Relaxed surfaces of KBe4P3 (P4/mmm)

Miller indices refer to the conventional cell with roughly a = 3.6 Å, c = 9.5 Å. A slab's termination, or an adsorbate's site, needn't be the most stable one. Unless it was free, the lattice is the bulk crystal's, which may come from another functional.

A (001) slab (8 Be, 2 K and 6 P atoms), relaxed in r2SCAN with the first 6 atoms held:
16
Lattice="3.6333 0 0 0 3.6333 0 0 0 32.4046" pbc="T T F"
P 1.817 1.817 12.909
K 0 0 15.105
P 1.817 1.817 17.3
Be 1.817 0 18.458
Be 0 1.817 18.458
P 0 0 19.865
P 1.817 1.817 7.788
Be 1.817 0 8.892
Be 0 1.817 8.892
P 0 0 10.371
Be 1.817 0 11.727
Be 0 1.817 11.727
Be 1.817 0 21.237
Be 0 1.817 21.237
P 1.817 1.817 22.41
K 0 0 24.411
